Relaxed structures from a DFT study of the gas-phase protolysis Rh(acac)(cod) + HCOOH → Rh(HCOO)(cod) + Hacac; Hacac: acetylacetone (enol), acac: acetylacetonate, cod: 1,5-cyclooctadiene

They can include metastable forms and fragments. Learned potentials proposed many of the starting structures.

A free molecule (9 C, 13 H, 2 O and 1 Rh atoms, singlet), relaxed in ωB97X-D3(BJ):
25
pbc="F F F"
Rh -0.523 1.02 -0.545
C -0.946 0.121 1.283
H -1.743 0.731 1.728
C 0.356 0.649 1.323
H 0.476 1.637 1.784
C 1.619 -0.198 1.231
H 2.399 0.244 1.87
H 1.424 -1.199 1.644
C 2.129 -0.289 -0.218
H 2.734 -1.202 -0.369
H 2.799 0.561 -0.419
C 1 -0.223 -1.228
H 1.28 0.175 -2.212
C -0.196 -0.96 -1.157
H -0.766 -1.069 -2.087
C -0.502 -1.979 -0.067
H 0.435 -2.429 0.294
H -1.085 -2.807 -0.499
C -1.291 -1.343 1.091
H -1.138 -1.905 2.031
H -2.368 -1.4 0.869
O -1.026 2.093 -2.329
C -1.538 2.994 -1.601
H -1.996 3.885 -2.078
O -1.535 2.896 -0.339

The reactants' complex (14 C, 21 H, 4 O and 1 Rh atoms, singlet), relaxed in ωB97X-D3(BJ):
40
pbc="F F F"
Rh 0.478 0.311 0.061
C 1.853 0.866 -4.019
H 2.927 0.696 -3.841
H 1.697 1.954 -4.059
H 1.568 0.418 -4.979
C 1.072 0.301 -2.855
O 1.348 0.81 -1.729
C 0.125 -0.718 -3.1
H -0.007 -1.026 -4.137
C -0.658 -1.377 -2.147
C -1.635 -2.433 -2.6
H -2.651 -2.118 -2.314
H -1.595 -2.597 -3.684
H -1.422 -3.38 -2.081
O -0.631 -1.169 -0.879
C 1.979 1.354 1.104
H 2.864 1.32 0.458
C 0.953 2.234 0.722
H 1.124 2.822 -0.187
C -0.139 2.763 1.629
H 0.248 3.579 2.267
H -0.909 3.214 0.984
C -0.783 1.656 2.48
H -0.266 1.551 3.446
H -1.82 1.936 2.724
C -0.786 0.317 1.754
H -1.765 -0.025 1.401
C 0.217 -0.653 1.905
H -0.058 -1.691 1.685
C 1.469 -0.502 2.748
H 2.153 -1.316 2.463
H 1.234 -0.658 3.818
C 2.172 0.847 2.528
H 3.249 0.737 2.731
H 1.809 1.602 3.241
O -3.961 -1.489 -0.101
C -3.489 -2.36 0.588
H -4.094 -3.006 1.257
O -2.203 -2.685 0.66
H -1.667 -2.085 0.061

The reactants' complex (14 C, 21 H, 4 O and 1 Rh atoms, singlet), relaxed in ωB97X-D3(BJ):
40
pbc="F F F"
Rh 0.204 0.536 -0.025
C 1.356 1.078 -4.175
H 1.234 0.466 -5.078
H 2.427 1.24 -3.98
H 0.901 2.067 -4.342
C 0.722 0.453 -2.954
O 0.879 1.103 -1.879
C 0.025 -0.768 -3.097
H 0.01 -1.211 -4.093
C -0.667 -1.454 -2.096
C -1.367 -2.748 -2.434
H -2.444 -2.645 -2.23
H -1.224 -3.035 -3.483
H -0.981 -3.542 -1.776
O -0.776 -1.082 -0.871
C 1.672 1.735 0.885
H 2.486 1.805 0.154
C 0.522 2.497 0.619
H 0.536 3.108 -0.291
C -0.527 2.893 1.64
H -0.173 3.746 2.249
H -1.405 3.255 1.083
C -0.949 1.715 2.534
H -0.324 1.665 3.438
H -1.978 1.874 2.89
C -0.878 0.388 1.789
H -1.844 -0.066 1.541
C 0.236 -0.465 1.818
H 0.068 -1.525 1.592
C 1.543 -0.181 2.533
H 2.281 -0.91 2.163
H 1.438 -0.372 3.617
C 2.064 1.242 2.272
H 3.161 1.254 2.364
H 1.693 1.944 3.033
O -0.902 -4.017 0.887
C -1.996 -3.571 1.132
H -2.737 -4.086 1.778
O -2.485 -2.42 0.683
H -1.802 -1.964 0.108
